Relaxed point defects in Be3Cd2SSe4 (Cmc21)

Each is one defect in a periodic cell, named by the atoms that it adds and removes. Nearby atoms may have rearranged, and its site needn't be the most stable one. Unless it was free, the lattice is the bulk crystal's, which may come from another functional.

One Cd vacancy (Be24Cd15S8Se32, net moment 1.3 μB), relaxed in r2SCAN+rVV10:
79
Lattice="-9.5986 -3.3677 6.278 9.5986 3.3677 6.278 -9.5986 10.103 12.5559" pbc="T T T"
Cd -2.004 1.215 2.998
Cd 1.976 1.206 3.003
Se -5.476 0.96 5.211
Se -7.73 -1.988 5.621
Se -1.888 1.403 5.618
Se 1.881 1.359 5.624
Be -5.727 -1.086 6.126
Be -3.893 2.286 6.125
Be 3.849 2.294 6.139
Be 0.03 2.507 6.25
S -9.607 -0.884 8.377
Se -5.474 -0.94 8.375
Se -4.149 2.42 8.378
Se 4.128 2.418 8.374
S -0.015 2.479 8.373
Se -5.507 5.774 8.39
Se 1.883 5.338 8.625
Se -7.72 1.988 8.744
Se -1.898 5.355 8.744
Be 3.844 4.489 9.229
Be -5.739 1.111 9.301
Cd -1.997 1.205 9.277
Cd 1.974 1.212 9.272
Be -3.901 4.475 9.268
Be 0.015 4.309 9.369
Cd -7.618 4.53 9.432
Be -9.585 0.902 9.478
S -9.449 0.922 11.537
Se -5.539 0.957 11.525
Se -4.147 4.329 11.514
S 0 4.265 11.496
S -9.589 7.612 11.53
Se -5.473 7.678 11.522
Se -1.936 1.385 11.901
Se -11.486 4.758 11.916
Se -1.885 8.11 11.913
Se 1.898 8.12 11.862
Se -7.72 4.644 12.017
Cd -11.44 2.149 12.384
Be -3.971 2.284 12.413
Cd -1.992 5.523 12.429
Be -5.771 5.613 12.426
Cd 1.981 5.551 12.414
Cd -7.61 8.9 12.428
Be -3.887 8.998 12.42
Be -0.015 2.462 12.542
Be -9.558 5.791 12.566
Se -4.145 2.434 14.655
Se -13.735 5.785 14.663
Se -5.463 5.797 14.667
S -9.603 5.855 14.684
Se -4.129 9.158 14.662
S 0.029 9.193 14.679
Se -11.487 8.729 15.05
Se -1.877 5.352 15.056
Se -7.712 8.725 15.052
Cd -7.614 4.5 15.495
Be -15.32 4.46 15.559
Be -3.888 4.478 15.565
Cd -11.582 4.557 15.562
Be -13.493 7.839 15.553
Be -5.71 7.834 15.562
Cd -1.977 7.937 15.574
Be -3.891 11.212 15.551
Be -9.599 7.657 15.707
Be 0.009 11.011 15.694
Se -4.088 4.342 17.811
S -9.607 7.621 17.821
Se -13.739 7.687 17.798
Se -5.461 7.685 17.803
Se -4.14 11.074 17.794
Be -5.703 5.629 18.697
Cd -11.59 8.924 18.698
Cd -7.611 8.892 18.707
Be -3.889 9.004 18.702
Cd -1.976 12.267 18.7
Be -9.583 5.799 18.84
Se -11.482 8.72 21.322
Se -7.715 8.728 21.329
